Relaxed surfaces of YNiGe (Pnma)

Miller indices refer to the conventional cell with roughly a = 6.9 Å, b = 4.2 Å, c = 7.3 Å. A slab's termination, or an adsorbate's site, needn't be the most stable one. Unless it was free, the lattice is the bulk crystal's, which may come from another functional.

A (101) slab (12 Ge, 12 Ni and 12 Y atoms), relaxed in r2SCAN:
36
Lattice="4.2067 0 0 0 10.0333 0 0 0 28.3325" pbc="T T F"
Y 1.052 4.149 7.725
Y 3.155 9.137 7.711
Ge 3.155 2.107 7.835
Ni 1.052 7.231 8.306
Ge 3.155 6.17 8.473
Ni 1.052 1.266 8.556
Ni 3.155 3.976 9.692
Ge 1.052 9.114 9.731
Ni 3.155 8.058 10.419
Ge 1.052 3.062 10.529
Y 3.155 1.008 10.653
Y 1.052 6.067 10.71
Y 3.155 3.863 12.65
Ge 3.155 6.911 12.696
Ni 1.052 1.882 12.768
Y 1.052 8.953 12.766
Ge 3.155 0.973 13.646
Ni 1.052 6.05 13.6
Ge 1.052 3.818 14.687
Ni 3.155 8.774 14.732
Ni 3.155 2.909 15.564
Y 3.155 5.871 15.566
Ge 1.052 7.913 15.637
Y 1.052 0.928 15.683
Y 3.155 8.757 17.623
Y 1.052 3.783 17.679
Ge 3.155 1.729 17.804
Ni 1.052 6.766 17.913
Ni 1.052 0.815 18.641
Ge 3.155 5.71 18.601
Ni 3.155 3.525 19.776
Ge 1.052 8.654 19.859
Ni 3.155 7.593 20.026
Ge 1.052 2.684 20.497
Y 3.155 0.642 20.608
Y 1.052 5.688 20.621

A (211) slab (20 Ge, 20 Ni and 20 Y atoms), relaxed in r2SCAN:
60
Lattice="8.3842 0 0 4.1627 10.0517 0 0 0 26.7775" pbc="T T F"
Ge 5.254 3.288 7.861
Ni 7.329 8.379 8.142
Y 7.157 1.088 8.198
Ge 9.453 3.012 8.254
Y 9.277 5.987 8.302
Y 3.303 1.149 8.391
Y 5.468 6.191 8.375
Ge 5.154 9.156 8.446
Ni 3.143 4.141 8.63
Ni 11.545 7.887 8.633
Ni 7.349 3.88 8.968
Ge 9.445 8.863 8.962
Ni 1.034 1.033 10.078
Ge 3.193 6.029 10.195
Ge 7.36 5.605 10.647
Ni 5.23 0.507 10.689
Y 4.989 3.634 10.775
Y 7.049 8.61 10.831
Ge 7.32 1.882 11.001
Ni 9.45 6.925 10.995
Y 11.786 8.932 11.006
Y 9.667 3.813 11.069
Ge 3.095 1.398 11.479
Ni 5.244 6.371 11.619
Ni 7.31 3.625 12.69
Ge 9.427 8.67 12.693
Ni 3.118 3.116 13.208
Ge 5.249 8.18 13.24
Y 2.858 6.287 13.263
Y 0.806 1.191 13.359
Y 5.467 1.443 13.419
Ge 5.187 4.506 13.538
Y 7.578 6.399 13.515
Ni 7.319 9.571 13.57
Ge 9.393 4.017 14.085
Ni 11.51 9.061 14.087
Ni 5.192 6.315 15.158
Ge 3.178 1.237 15.298
Y 9.153 8.873 15.708
Ge 7.338 0.753 15.777
Y 7.034 3.754 15.771
Ni 9.371 5.761 15.783
Y 3.387 4.076 15.946
Y 5.447 9.052 16.003
Ni 1.044 2.127 16.088
Ge 3.076 7.081 16.13
Ge 7.243 6.657 16.582
Ni 5.24 1.601 16.7
Ge 9.376 3.824 17.816
Ni 11.471 8.806 17.81
Ni 7.276 4.799 18.145
Ni 7.293 8.546 18.148
Ge 5.283 3.53 18.331
Y 2.97 1.485 18.387
Y 4.968 6.495 18.403
Y 9.543 6.699 18.476
Ge 9.367 9.675 18.523
Y 7.5 1.547 18.579
Ni 3.107 4.308 18.635
Ge 5.182 9.399 18.916

A (112) slab (20 Ge, 20 Ni and 20 Y atoms), relaxed in r2SCAN:
60
Lattice="8.1097 0 0 -3.7454 10.2145 0 0 0 26.9402" pbc="T T F"
Ge -1.344 5.5 7.907
Y 0.927 7.2 7.943
Y 2.58 2.112 8.037
Ge 3.718 8.248 8.077
Ni -3.062 10.166 8.077
Ni 6.123 3.349 8.551
Ge -0.813 9.525 8.643
Ni 0.632 4.371 8.677
Y 5.704 0.348 8.794
Y 3.895 5.443 8.776
Ni -2.171 7.536 8.894
Ge -0.072 2.1 9.003
Ge 4.478 2.847 10.189
Ni 2.608 7.889 10.23
Ge 1.537 5.766 10.534
Y -3.23 9.823 10.575
Ni 3.467 0.716 10.681
Y -1.348 4.698 10.747
Ni 6.759 1.853 11.098
Ge 4.93 7.001 11.176
Y -0.286 8.094 11.253
Y 1.674 2.95 11.377
Ni 3.837 4.868 11.579
Ge 2.005 9.888 11.619
Ge 2.374 0.324 12.82
Ni 0.528 5.386 12.758
Y 2.666 7.283 13.031
Y 4.668 2.13 13.066
Ge -0.628 3.224 13.177
Ni -2.457 8.373 13.182
Ge 2.81 4.458 13.763
Ni 0.894 9.524 13.758
Y 7.626 0.399 13.909
Y 5.624 5.552 13.875
Ge -0.192 7.358 14.121
Ni 1.655 2.296 14.183
Ge 4.541 8.009 15.321
Ni 6.455 2.814 15.362
Y 0.508 4.732 15.563
Y -1.278 9.803 15.687
Ge 5.361 0.681 15.764
Ni 3.533 5.828 15.842
Y 3.53 2.984 16.193
Ni -1.285 6.966 16.259
Ge 0.645 1.916 16.407
Y 1.667 8.073 16.365
Ni 3.939 10.007 16.71
Ge 5.814 4.835 16.751
Ge 2.254 5.582 17.937
Ni 4.353 0.146 18.047
Y 4.587 7.334 18.146
Y 6.397 2.239 18.164
Ni 1.551 3.311 18.264
Ge -0.75 8.371 18.297
Ni 4.169 4.333 18.389
Y -0.397 5.57 18.903
Ni 1.498 7.73 18.864
Ge 2.828 9.648 18.863
Y 1.255 0.482 18.998
Ge 3.527 2.182 19.033

A (010) slab (12 Ge, 12 Ni and 12 Y atoms), relaxed in r2SCAN:
36
Lattice="6.9333 0 0 0 7.2524 0 0 0 25.8168" pbc="T T F"
Ge 2.344 0.559 7.561
Ge 5.811 3.067 7.561
Y 3.445 4.973 7.715
Y 6.912 5.906 7.715
Ni 4.768 0.843 7.798
Ni 1.301 2.784 7.798
Ge 1.331 4.262 9.716
Ni 5.589 4.252 9.743
Ni 2.123 6.627 9.743
Ge 4.797 6.617 9.716
Y 0.051 1.493 9.818
Y 3.518 2.133 9.818
Ni 4.798 0.572 11.848
Ni 1.332 3.055 11.848
Ge 2.089 0.624 11.862
Ge 5.555 3.002 11.862
Y 3.412 5.136 11.86
Y 6.879 5.743 11.86
Y 0.055 1.509 13.957
Y 3.521 2.117 13.957
Ni 5.602 4.198 13.968
Ge 1.378 4.251 13.955
Ge 4.845 6.628 13.955
Ni 2.135 6.681 13.968
Y 3.415 5.119 15.999
Y 6.882 5.76 15.999
Ge 2.136 0.636 16.101
Ni 4.81 0.626 16.074
Ni 1.344 3 16.074
Ge 5.603 2.991 16.101
Ni 5.632 4.469 18.019
Ni 2.165 6.41 18.019
Y 0.022 1.346 18.102
Y 3.488 2.28 18.102
Ge 1.122 4.186 18.256
Ge 4.589 6.693 18.256

A (013) slab (20 Ge, 20 Ni and 20 Y atoms), relaxed in r2SCAN:
60
Lattice="6.9333 0 0 0 14.5557 0 0 0 24.2207" pbc="T T F"
Y 3.494 7.038 7.697
Y 6.906 14.316 7.697
Ge 5.508 2.378 7.832
Ge 4.892 9.656 7.832
Ge 1.371 4.97 7.964
Ge 2.096 12.248 7.964
Ni 0.873 2.641 8.149
Ni 5.937 4.719 8.136
Ni 2.594 9.919 8.149
Ni 4.463 11.996 8.136
Y 3.468 0.238 8.194
Y 6.932 7.516 8.194
Y 3.413 3.493 9.658
Y 0.054 10.771 9.658
Ge 1.338 1.224 10.024
Ni 5.562 1.168 9.997
Ge 4.883 6.031 9.963
Ni 4.838 8.446 9.997
Ge 2.128 8.502 10.024
Ge 5.517 13.309 9.963
Ni 2.267 6.103 10.05
Ni 1.2 13.381 10.05
Y 6.902 3.808 10.412
Y 3.498 11.086 10.412
Y 0.107 7.123 11.792
Y 3.36 14.401 11.792
Ni 2.132 2.426 12.112
Ge 4.771 2.408 12.058
Ni 4.801 4.869 12.109
Ni 1.334 9.703 12.112
Ge 5.628 9.685 12.058
Ni 5.599 12.147 12.109
Ge 2.162 4.887 12.163
Ge 1.305 12.165 12.163
Y 6.826 0.171 12.429
Y 3.574 7.449 12.429
Y 0.032 3.486 13.808
Y 3.435 10.764 13.808
Ni 4.667 1.191 14.17
Ni 1.371 6.126 14.223
Ge 5.595 6.071 14.196
Ni 5.733 8.469 14.17
Ge 4.805 13.349 14.196
Ni 2.095 13.404 14.223
Ge 2.05 1.264 14.258
Ge 1.417 8.542 14.258
Y 3.52 3.801 14.563
Y 6.879 11.079 14.563
Y 3.465 7.057 16.026
Y 0.001 14.335 16.026
Ni 0.996 2.576 16.085
Ni 6.06 4.653 16.072
Ni 2.47 9.854 16.085
Ni 4.34 11.931 16.072
Ge 5.562 2.324 16.257
Ge 4.837 9.602 16.257
Ge 1.426 4.917 16.389
Ge 2.041 12.195 16.389
Y 3.44 0.257 16.523
Y 0.027 7.535 16.523

A (212) slab (20 Ge, 20 Ni and 20 Y atoms), relaxed in r2SCAN:
60
Lattice="10.0333 0 0 4.7911 9.793 0 0 0 25.9277" pbc="T T F"
Ge 8.729 3.121 7.892
Y 10.719 5.345 8.081
Y 8.756 0.322 8.344
Ge 1.606 0.317 8.407
Ni 10.871 2.546 8.723
Ni 7.645 5.02 8.655
Y 5.732 7.315 8.942
Ge 12.716 7.314 8.962
Ni 3.413 5.072 9.071
Y 3.757 2.173 9.246
Ni 6.919 2.433 9.288
Ge 5.64 4.409 9.648
Ge 8.633 6.867 9.708
Ni 7.755 9.069 10.126
Y 10.631 9.083 10.086
Ge 11.795 3.976 10.44
Y 8.825 4.017 10.715
Ni 10.877 6.275 10.665
Ni 13.556 8.683 10.839
Y 0.914 1.147 11.187
Ge 7.881 1.118 11.169
Ni 6.685 5.85 11.359
Y 3.749 5.873 11.567
Ge 5.79 8.085 11.769
Ge 3.847 0.671 11.897
Y 5.825 2.944 12.291
Ni 2.881 2.898 12.353
Ge 11.721 7.638 12.53
Y 8.672 7.577 12.603
Ni 6.085 0.133 12.838
Ni 8.739 2.432 13.09
Y 10.944 4.78 13.325
Ge 7.895 4.72 13.398
Y 13.791 9.414 13.637
Ni 6.701 9.459 13.574
Ge 0.944 1.894 14.031
Ge 3.792 4.272 14.158
Y 5.833 6.484 14.36
Ni 12.93 6.508 14.569
Y 3.877 1.417 14.741
Ge 6.943 1.446 14.759
Ni 6.059 3.674 15.088
Y 10.791 8.341 15.213
Ni 8.739 6.083 15.262
Ge 7.82 8.382 15.488
Ni 1.827 3.289 15.802
Y 8.984 3.274 15.842
Ge 10.982 5.491 16.22
Ge 3.942 7.949 16.28
Ni 7.906 0.132 16.639
Y 1.034 0.392 16.682
Ni 6.169 7.286 16.857
Y 3.85 5.043 16.986
Ge 6.9 5.044 16.966
Ni 3.953 0.019 17.205
Ni 11.971 7.338 17.273
Ge 3.185 2.247 17.521
Y 6.068 2.243 17.584
Y 8.897 7.012 17.846
Ge 10.887 9.237 18.036

A (113) slab (24 Ge, 24 Ni and 24 Y atoms), relaxed in r2SCAN with the first 29 atoms held:
72
Lattice="8.1097 0 0 -1.5632 13.0004 0 0 0 27.1347" pbc="T T F"
Y 6.827 4.893 11.361
Ni 6.825 1.996 11.459
Ge 4.21 12.797 11.454
Ge 1.554 5.986 11.663
Ni 2.685 8.145 11.695
Y 1.681 3.055 11.851
Y 4.865 9.946 12.334
Ni 3.862 4.855 12.49
Ge 4.992 7.015 12.522
Ge 2.336 0.204 12.731
Ni -0.279 11.005 12.726
Y -0.281 8.108 12.824
Y 4.645 1.908 13.368
Ge 2.028 9.812 13.46
Ni 3.08 12.011 13.466
Ge 7.482 3.001 13.669
Ni 0.503 5.16 13.701
Y 7.609 0.07 13.857
Y 2.683 6.961 14.341
Ni 1.679 1.87 14.497
Ge 2.81 4.03 14.529
Ni 5.649 8.02 14.732
Ge 6.7 10.219 14.738
Y 5.647 5.123 14.83
Y 0.9 11.923 15.374
Ge -0.154 6.827 15.466
Ni 0.898 9.026 15.472
Ge 5.3 0.016 15.675
Ni 6.43 2.176 15.708
Ge 5.893 11.875 7.72
Y 5.931 8.989 7.963
Ni 0.631 0.778 8.076
Y 2.583 2.975 8.402
Ge 2.81 0.094 8.563
Ge 6.775 6.189 8.635
Ni -0.179 11.18 8.567
Y 5.633 0.928 8.794
Ni 5.975 3.987 8.972
Ge -0.157 2.686 9.351
Y 0.924 7.821 9.357
Ni 0.714 4.933 9.466
Ge 3.737 8.914 9.701
Ni 4.894 11.034 9.721
Y 3.928 6.006 9.86
Ni 6.079 7.825 10.491
Ge -0.882 9.952 10.482
Y -1.085 12.924 10.51
Ge 4.479 3.168 10.674
Y 1.956 11.082 10.737
Ni 3.526 0.969 10.778
Y 3.856 10.097 15.792
Y 0.49 4 16.412
Ni 6.11 11.903 16.497
Ge 0.634 1.062 16.583
Y 3.516 2.137 16.606
Ni 3.488 5.069 16.758
Ge 4.436 7.3 16.786
Ni 6.549 6.11 17.273
Y 6.76 8.99 17.374
Ge 5.826 3.834 17.525
Ge 1.48 10 17.696
Ni 2.823 12.018 17.822
Y 1.588 7.094 17.863
Ni 3.707 9.159 18.232
Y 6.442 1.05 18.371
Ge 5.004 11.117 18.55
Ni 1.709 2.015 18.606
Ge 2.244 4.355 18.786
Y -0.266 12.099 18.802
Ni 4.132 3.038 18.971
Ge 3.6 0.768 19.231
Y 4.737 5.866 19.24

A (201) slab (16 Ge, 16 Ni and 16 Y atoms), relaxed in r2SCAN:
48
Lattice="4.2067 0 0 0 16.0767 0 0 0 27.5832" pbc="T T F"
Ge 3.155 13.427 8.101
Y 3.155 0.364 8.246
Ni 1.052 14.468 8.291
Y 3.155 8.006 8.402
Ni 3.155 11.05 8.729
Ge 1.052 9.843 8.844
Ge 3.155 3.151 9.232
Ni 1.052 2.085 9.601
Y 1.052 5.045 9.77
Y 1.052 12.542 10.064
Ge 1.052 15.804 10.209
Ni 1.052 7.841 10.409
Ni 3.155 14.599 10.501
Ge 3.155 6.796 11.129
Y 3.155 9.855 11.208
Y 3.155 1.325 11.617
Ni 3.155 4.356 11.631
Ge 1.052 3.306 12.244
Ge 3.155 12.778 12.245
Ni 1.052 11.691 12.848
Y 1.052 14.711 12.962
Y 1.052 6.206 13.096
Ge 1.052 9.243 13.16
Ni 3.155 8.094 13.68
Ni 1.052 1.44 13.904
Ge 3.155 0.291 14.423
Y 3.155 3.327 14.487
Y 3.155 10.899 14.621
Ni 3.155 13.919 14.735
Ge 3.155 6.228 15.339
Ge 1.052 12.832 15.338
Ni 1.052 5.178 15.952
Y 1.052 8.208 15.966
Y 1.052 15.755 16.376
Ge 1.052 2.737 16.454
Ni 1.052 11.011 17.082
Ni 3.155 1.693 17.174
Ge 3.155 9.806 17.374
Y 3.155 13.068 17.52
Y 3.155 4.489 17.814
Ni 3.155 7.449 17.982
Ge 1.052 6.382 18.351
Ge 3.155 15.767 18.74
Ni 1.052 14.56 18.854
Y 1.052 1.527 19.182
Y 1.052 9.17 19.337
Ni 3.155 11.142 19.292
Ge 1.052 12.183 19.482

A (210) slab (16 Ge, 16 Ni and 16 Y atoms), relaxed in r2SCAN:
48
Lattice="7.2524 0 0 0 10.9021 0 0 0 25.2207" pbc="T T F"
Ge 4.346 4.248 7.771
Ge 6.532 9.699 7.771
Y 5.16 1.417 7.928
Y 5.719 6.868 7.928
Ni 6.557 3.891 8.64
Ni 4.321 9.342 8.64
Ni 0.544 0.411 9.065
Ni 3.082 5.862 9.065
Y 2.064 3.025 9.204
Y 1.562 8.476 9.204
Ge 2.928 0.149 9.483
Ge 0.698 5.601 9.483
Ge 6.635 2.14 10.302
Ge 4.244 7.591 10.302
Y 5.101 4.702 10.652
Y 5.778 10.153 10.652
Ni 4.204 1.686 10.88
Ni 6.675 7.137 10.88
Ni 0.587 3.804 11.602
Ni 3.039 9.255 11.602
Y 1.525 0.796 12.011
Y 2.101 6.247 12.011
Ge 2.981 3.305 12.192
Ge 0.645 8.756 12.192
Ge 6.608 5.393 13.029
Ge 4.271 10.844 13.029
Y 5.727 2.451 13.209
Y 5.151 7.902 13.209
Ni 4.213 4.894 13.618
Ni 6.666 10.345 13.618
Ni 3.049 1.56 14.341
Ni 0.577 7.011 14.341
Y 1.475 3.995 14.569
Y 2.151 9.446 14.569
Ge 0.617 1.107 14.918
Ge 3.009 6.558 14.918
Ge 4.324 3.097 15.737
Ge 6.555 8.548 15.737
Y 5.188 0.221 16.017
Y 5.691 5.672 16.017
Ni 6.708 2.836 16.156
Ni 4.17 8.287 16.156
Ni 2.931 4.807 16.58
Ni 0.695 10.258 16.58
Y 2.092 1.829 17.293
Y 1.534 7.28 17.293
Ge 0.72 4.45 17.45
Ge 2.906 9.901 17.45

A (203) slab (24 Ge, 24 Ni and 24 Y atoms), relaxed in r2SCAN:
72
Lattice="4.2067 0 0 0 25.3579 0 0 0 28.6367" pbc="T T F"
Y 1.052 22.878 7.635
Ge 3.155 24.927 8.074
Ge 3.155 20.913 8.225
Y 3.155 17.967 8.726
Ni 1.052 20.265 9.125
Ni 3.155 1.484 9.564
Y 1.052 13.16 9.696
Ni 1.052 16.241 9.673
Ni 3.155 23.057 9.688
Ge 3.155 15.261 10.088
Y 1.052 25.329 10.095
Ge 3.155 11.191 10.161
Y 3.155 8.232 10.593
Ge 1.052 18.362 10.708
Ge 1.052 22.384 10.667
Ni 1.052 10.508 11.03
Y 3.155 20.419 11.224
Y 1.052 3.405 11.394
Ni 1.052 6.485 11.53
Ni 3.155 13.366 11.66
Ni 3.155 17.514 11.657
Ge 3.155 1.366 11.935
Ge 3.155 5.481 11.898
Y 1.052 15.639 12.291
Y 3.155 23.67 12.5
Ge 1.052 8.594 12.57
Ge 1.052 12.661 12.672
Ni 1.052 0.673 12.954
Y 3.155 10.667 13.122
Ni 1.052 21.742 13.125
Ni 3.155 3.513 13.425
Ni 3.155 7.703 13.507
Y 1.052 18.841 13.69
Y 1.052 5.788 14.1
Ge 3.155 21.018 14.14
Ge 3.155 16.843 14.155
Ge 1.052 2.828 14.482
Y 3.155 13.882 14.537
Ge 1.052 24.011 14.497
Y 3.155 0.83 14.947
Ni 1.052 11.968 15.13
Ni 1.052 16.158 15.211
Y 1.052 9.004 15.515
Ni 3.155 23.287 15.512
Ni 3.155 18.998 15.683
Ge 3.155 7.009 15.965
Ge 3.155 11.077 16.066
Y 1.052 21.359 16.136
Y 3.155 4.032 16.346
Ge 1.052 14.19 16.738
Ge 1.052 18.305 16.702
Ni 1.052 2.156 16.98
Ni 1.052 6.305 16.977
Ni 3.155 13.185 17.107
Y 3.155 16.266 17.242
Y 1.052 24.61 17.412
Ni 3.155 9.163 17.606
Ge 3.155 1.309 17.928
Y 1.052 11.439 18.044
Ge 3.155 22.645 17.969
Ge 1.052 4.41 18.549
Ge 1.052 8.48 18.476
Y 3.155 19.7 18.541
Y 3.155 6.511 18.941
Ni 1.052 21.972 18.949
Ni 3.155 3.43 18.964
Ni 1.052 18.187 19.072
Ni 3.155 24.764 19.512
Y 1.052 1.704 19.91
Ge 1.052 24.115 20.412
Ge 1.052 20.101 20.563
Y 3.155 22.151 21.002

A (302) slab (24 Ge, 24 Ni and 24 Y atoms), relaxed in r2SCAN with the first 28 atoms held:
72
Lattice="4.2067 0 0 0 25.8004 0 0 0 28.0512" pbc="T T F"
Ni 3.155 14.109 11.905
Y 1.052 24.561 11.955
Y 3.155 11.082 12.199
Ni 1.052 21.534 12.249
Ni 1.052 1.646 12.591
Ge 1.052 13.095 12.606
Y 3.155 3.625 12.841
Ge 1.052 19.102 12.888
Ge 3.155 0.583 13.214
Y 1.052 16.06 13.262
Ge 3.155 6.59 13.497
Ni 3.155 18.039 13.511
Y 1.052 8.602 13.904
Ni 3.155 23.951 13.854
Y 3.155 20.924 14.148
Ni 1.052 5.576 14.197
Ni 1.052 11.488 14.54
Ge 1.052 22.937 14.554
Ge 1.052 3.144 14.837
Y 3.155 13.467 14.79
Y 1.052 0.101 15.211
Ge 3.155 10.425 15.163
Ge 3.155 16.432 15.446
Ni 3.155 2.08 15.46
Ni 3.155 7.993 15.803
Y 1.052 18.445 15.852
Y 3.155 4.966 16.097
Ni 1.052 15.418 16.146
Ge 3.155 2.804 7.837
Y 1.052 4.883 8.048
Ni 1.052 1.955 8.543
Ge 1.052 25.306 8.944
Y 3.155 9.716 8.987
Ge 3.155 6.672 9.177
Ni 1.052 7.751 9.227
Y 1.052 22.43 9.329
Ge 3.155 12.65 9.666
Ni 3.155 24.199 9.699
Ni 3.155 4.314 9.989
Y 1.052 14.641 9.993
Ni 1.052 11.691 10.238
Y 3.155 1.142 10.265
Ge 1.052 3.259 10.64
Y 3.155 19.477 10.865
Ge 1.052 9.332 10.973
Ge 3.155 16.466 11.109
Ni 1.052 17.551 11.059
Y 1.052 6.161 11.371
Ge 3.155 22.438 11.433
Ni 3.155 8.171 11.463
Ge 1.052 7.089 16.618
Ni 1.052 21.356 16.588
Y 3.155 23.366 16.68
Ge 1.052 13.061 16.942
Ni 3.155 11.976 16.992
Ge 3.155 20.195 17.078
Y 1.052 10.049 17.186
Ge 3.155 0.467 17.412
Y 1.052 2.585 17.787
Ni 3.155 17.836 17.814
Y 3.155 14.886 18.058
Ni 1.052 25.213 18.062
Ni 1.052 5.328 18.352
Ge 1.052 16.877 18.385
Y 3.155 7.097 18.722
Ni 3.155 21.776 18.825
Ge 1.052 22.855 18.874
Ge 3.155 4.221 19.108
Y 1.052 19.81 19.064
Ni 3.155 1.771 19.509
Y 3.155 24.644 20.003
Ge 1.052 0.922 20.214
